Relaxed structures: I41md NbP(001) on C2/c Al2Ge2O7(110)

9 cells of NbP(001) on 2 of Al2Ge2O7(110), with [010] along [1-12]; the film is strained by +0.5% and −1.6% in the plane and +0.6% along its normal. The learned potential PET-MAD placed the film on the substrate, for up to three pairs of terminations. DFT then relaxed up to 6 Å on each side of the interface, with the rest of the substrate held and the rest of the film rigid, and the same atoms of each slab alone.

The interface (32 Al, 32 Ge, 45 Nb, 112 O and 45 P atoms), relaxed in r2SCAN+rVV10:
266
Lattice="-2.9572 9.4292 0 -10.4957 0 0 0 0 48" pbc="T T F"
O -6.694 3.613 6.899
O -1.446 3.613 6.899
O -6.44 0.618 7.588
O -1.192 0.618 7.588
Ge -7.13 2.161 7.702
Ge -1.882 2.161 7.702
O -8.848 2.115 7.977
O -3.601 2.115 7.977
O -9.766 5.119 8.22
O -4.518 5.119 8.22
Al -11.376 4.577 8.253
Al -6.128 4.577 8.253
O -7.94 7.618 8.899
O -2.692 7.618 8.899
O -10.373 7.612 8.959
O -5.125 7.612 8.959
Al -9.197 8.983 8.997
Al -3.949 8.983 8.997
O -11.299 2.892 9.286
O -6.051 2.892 9.286
Ge -8.973 6.212 9.31
Ge -3.726 6.212 9.31
O -7.35 5.049 9.449
O -2.102 5.049 9.449
Ge -9.647 2.067 9.54
Ge -4.399 2.067 9.54
O -10.021 0.38 9.816
O -4.773 0.38 9.816
Al -11.757 8.327 9.86
Al -6.51 8.327 9.86
O -7.446 0.249 10.268
O -2.198 0.249 10.268
O -8.786 2.976 10.683
O -3.538 2.976 10.683
Al -7.179 3.669 10.736
Al -1.932 3.669 10.736
O -9.349 5.996 11.024
O -4.101 5.996 11.024
O -11.896 7.479 11.366
O -6.648 7.479 11.366
O -6.387 2.292 11.849
O -1.139 2.292 11.849
Ge -10.847 6.246 11.901
Ge -5.599 6.246 11.901
Ge -7.071 0.651 11.954
Ge -1.823 0.651 11.954
O -11.626 4.652 12.021
O -6.378 4.652 12.021
O -8.984 8.917 12.643
O -3.736 8.917 12.643
O -8.593 0.866 12.773
O -3.345 0.866 12.773
Al -10.93 3.299 13.2
Al -5.682 3.299 13.2
O -9.354 4.014 13.332
O -4.106 4.014 13.332
O -10.441 6.756 13.538
O -5.194 6.756 13.538
Al -8.915 7.802 13.972
Al -3.667 7.802 13.972
O -7.824 6.352 14.131
O -2.577 6.352 14.131
Ge -9.188 0.838 14.413
Ge -3.941 0.838 14.413
O -10.661 1.816 14.359
O -5.413 1.816 14.359
Ge -8.306 4.687 14.499
Ge -3.058 4.687 14.499
O -6.834 3.709 14.552
O -1.586 3.709 14.552
O -12.627 8.601 14.781
O -7.379 8.601 14.781
Al -11.537 7.152 14.939
Al -6.289 7.152 14.939
O -10.01 8.198 15.374
O -4.762 8.198 15.374
O -8.141 1.51 15.58
O -2.893 1.51 15.58
Al -6.564 2.226 15.711
Al -1.316 2.226 15.711
O -8.901 4.659 16.139
O -3.654 4.659 16.139
O -11.467 6.037 16.268
O -6.22 6.037 16.268
O -5.869 0.885 16.881
O -0.622 0.885 16.881
Ge -10.435 4.859 16.946
Ge -5.187 4.859 16.946
Ge -9.579 8.714 17.009
Ge -4.331 8.714 17.009
O -11.187 3.259 17.074
O -5.939 3.259 17.074
O -8.546 7.536 17.687
O -3.299 7.536 17.687
O -11.113 8.914 17.817
O -5.865 8.914 17.817
Al -10.493 1.917 18.244
Al -5.245 1.917 18.244
O -8.916 2.633 18.376
O -3.668 2.633 18.376
O -10.004 5.375 18.582
O -4.756 5.375 18.582
Al -8.477 6.421 19.016
Al -3.229 6.421 19.016
O -7.387 4.971 19.175
O -2.139 4.971 19.175
O -10.223 0.435 19.403
O -4.975 0.435 19.403
Ge -7.868 3.305 19.543
Ge -2.62 3.305 19.543
Ge -11.708 8.886 19.456
Ge -6.46 8.886 19.456
O -6.396 2.327 19.596
O -1.148 2.327 19.596
O -12.19 7.22 19.825
O -6.942 7.22 19.825
Al -11.099 5.771 19.983
Al -5.851 5.771 19.983
O -9.572 6.817 20.418
O -4.325 6.817 20.418
O -7.703 0.129 20.624
O -2.455 0.129 20.624
Al -6.126 0.845 20.755
Al -0.879 0.845 20.755
O -8.464 3.278 21.183
O -3.216 3.278 21.183
O -11.03 4.655 21.312
O -5.782 4.655 21.312
Ge -10.01 3.447 21.942
O -8.387 8.899 21.914
Ge -4.762 3.473 22
O -3.1 8.902 21.953
O -10.708 1.831 22.12
O -5.513 1.871 22.081
Ge -9.143 7.297 22.08
Ge -3.888 7.321 22.062
O -2.968 6.042 22.696
O -8.108 6.105 22.729
O -10.619 7.623 22.971
O -5.323 7.661 23.001
Al -4.871 0.548 23.247
Al -10.109 0.508 23.377
O -3.318 1.239 23.469
O -9.547 3.916 23.542
O -4.444 3.904 23.671
O -8.656 1.253 23.94
Al -2.879 4.951 24.038
O -1.727 3.503 24.135
Al -8.051 4.981 24.086
O -7.482 8.405 24.458
O -0.931 0.799 24.605
O -6.041 0.908 24.56
O -7.042 3.5 24.573
Ge -11.269 7.446 24.595
Ge -6.003 7.455 24.583
O -12.815 8.348 24.562
Ge -2.309 1.911 24.653
O -11.782 5.772 24.736
O -6.464 5.794 24.845
Al -10.695 4.313 24.857
Ge -7.496 1.847 25.047
Al -5.474 4.325 25.283
O -9.233 5.414 25.345
O -3.782 5.028 25.591
Al -8.68 8.952 25.63
O -10.197 8.113 25.799
Al -3.508 8.925 25.801
O -5.027 7.998 25.958
O -2.881 2.21 26.298
O -10.358 3.274 26.295
O -7.498 1.627 26.796
Ge -2.743 4.142 26.899
O -5.017 0.217 27.03
O -5.802 3.847 26.984
Ge -9.309 4.635 27.038
O -10.359 0.421 27.087
Nb -6.635 0.212 28.439
Nb -3.657 1.127 28.36
Nb -10.758 2.11 28.36
Nb -7.497 3.226 28.394
Nb -5.463 7.413 28.536
Nb -11.806 5.352 28.642
Nb -12.86 8.547 28.649
Nb -4.605 4.23 28.651
Nb -8.687 6.38 28.743
P -1.567 0.11 29.448
P -10.737 7.538 29.415
P -8.737 1.192 29.487
P -2.362 3.172 29.457
P -9.732 4.182 29.531
P -6.61 5.397 29.493
P -3.424 6.399 29.482
P -7.508 8.46 29.496
P -5.524 2.141 29.575
Nb -5.099 0.59 31.42
Nb -1.932 1.65 31.388
Nb -9.24 2.697 31.416
Nb -6.072 3.761 31.41
Nb -2.905 4.788 31.383
Nb -10.228 5.856 31.372
Nb -7.063 6.906 31.412
Nb -3.912 7.958 31.38
Nb -11.233 9.011 31.395
P -12.318 6.902 32.346
P -10.356 0.607 32.363
P -7.163 1.662 32.379
P -4 2.701 32.368
P -11.328 3.757 32.361
P -8.165 4.807 32.374
P -4.982 5.845 32.362
P -9.16 7.938 32.369
P -5.976 8.993 32.378
Nb -1.434 0.089 34.273
Nb -8.76 1.137 34.273
Nb -5.59 2.184 34.273
Nb -2.42 3.232 34.273
Nb -9.746 4.28 34.273
Nb -6.576 5.327 34.273
Nb -3.406 6.375 34.273
Nb -10.732 7.423 34.273
Nb -7.562 8.47 34.273
P -6.682 0.09 35.229
P -3.512 1.138 35.229
P -10.837 2.185 35.229
P -7.668 3.233 35.229
P -4.497 4.281 35.229
P -11.823 5.328 35.229
P -8.653 6.376 35.229
P -5.483 7.424 35.229
P -12.809 8.471 35.229
Nb -10.339 0.614 37.127
Nb -7.169 1.661 37.127
Nb -3.999 2.709 37.127
Nb -11.325 3.757 37.127
Nb -8.155 4.804 37.127
Nb -4.985 5.852 37.127
Nb -12.311 6.9 37.127
Nb -9.141 7.947 37.127
Nb -5.971 8.995 37.127
P -5.091 0.612 38.101
P -1.921 1.66 38.101
P -9.247 2.708 38.101
P -6.077 3.755 38.101
P -2.907 4.803 38.101
P -10.233 5.851 38.101
P -7.063 6.898 38.101
P -3.893 7.946 38.101
P -11.219 8.994 38.101
Nb -6.672 0.089 40.035
Nb -3.502 1.136 40.035
Nb -10.828 2.184 40.035
Nb -7.658 3.232 40.035
Nb -4.488 4.279 40.035
Nb -11.814 5.327 40.035
Nb -8.644 6.375 40.035
Nb -5.474 7.422 40.035
Nb -12.8 8.47 40.035
P -1.427 0.088 40.933
P -8.753 1.136 40.933
P -5.583 2.183 40.933
P -2.413 3.231 40.933
P -9.739 4.279 40.933
P -6.569 5.326 40.933
P -3.399 6.374 40.933
P -10.725 7.422 40.933
P -7.555 8.47 40.933

The strained slab of I41md NbP(001) alone (45 Nb and 45 P atoms), relaxed in r2SCAN+rVV10:
90
Lattice="-2.9572 9.4292 0 -10.4957 0 0 0 0 25.6" pbc="T T F"
Nb -3.711 0.508 6.603
Nb -0.543 1.555 6.603
Nb -7.868 2.603 6.603
Nb -4.698 3.651 6.603
Nb -1.528 4.699 6.602
Nb -8.854 5.746 6.603
Nb -5.684 6.793 6.603
Nb -2.513 7.842 6.603
Nb -9.84 8.888 6.603
P -8.96 0.507 7.449
P -5.79 1.555 7.448
P -2.62 2.603 7.449
P -9.946 3.65 7.448
P -6.776 4.698 7.448
P -3.606 5.746 7.449
P -10.932 6.793 7.449
P -7.761 7.841 7.448
P -4.592 8.888 7.449
Nb -2.126 1.031 9.363
Nb -9.451 2.079 9.363
Nb -6.281 3.126 9.363
Nb -3.111 4.174 9.363
Nb -10.437 5.222 9.363
Nb -7.267 6.27 9.363
Nb -4.097 7.317 9.363
Nb -11.423 8.365 9.363
Nb -8.253 9.413 9.362
P -7.373 1.031 10.338
P -4.204 2.079 10.338
P -1.033 3.127 10.338
P -8.359 4.174 10.338
P -5.189 5.222 10.338
P -2.019 6.269 10.338
P -9.345 7.317 10.338
P -6.175 8.365 10.338
P -3.005 9.413 10.338
Nb -8.958 0.507 12.234
Nb -5.788 1.554 12.234
Nb -2.618 2.602 12.234
Nb -9.943 3.65 12.234
Nb -6.773 4.698 12.234
Nb -3.603 5.745 12.234
Nb -10.929 6.793 12.234
Nb -7.759 7.841 12.234
Nb -4.589 8.888 12.234
P -3.709 0.508 13.19
P -0.539 1.556 13.19
P -7.865 2.603 13.19
P -4.695 3.651 13.19
P -1.525 4.699 13.19
P -8.851 5.746 13.19
P -5.681 6.794 13.19
P -2.511 7.842 13.19
P -9.836 8.889 13.19
Nb -7.367 1.032 15.088
Nb -4.197 2.079 15.088
Nb -1.027 3.127 15.088
Nb -8.352 4.175 15.088
Nb -5.183 5.222 15.088
Nb -2.013 6.27 15.088
Nb -9.338 7.318 15.088
Nb -6.168 8.366 15.088
Nb -2.998 9.413 15.088
P -2.119 1.03 16.063
P -9.444 2.078 16.063
P -6.274 3.126 16.063
P -3.105 4.173 16.063
P -10.43 5.221 16.063
P -7.26 6.269 16.063
P -4.09 7.316 16.063
P -11.416 8.364 16.063
P -8.246 9.412 16.063
Nb -3.7 0.506 17.997
Nb -0.53 1.554 17.997
Nb -7.855 2.602 17.997
Nb -4.685 3.65 17.997
Nb -1.515 4.697 17.997
Nb -8.841 5.745 17.997
Nb -5.671 6.793 17.997
Nb -2.501 7.84 17.997
Nb -9.827 8.888 17.997
P -8.95 0.506 18.895
P -5.78 1.554 18.895
P -2.611 2.601 18.895
P -9.936 3.649 18.895
P -6.766 4.697 18.895
P -3.596 5.744 18.895
P -10.922 6.792 18.895
P -7.752 7.84 18.895
P -4.582 8.887 18.895
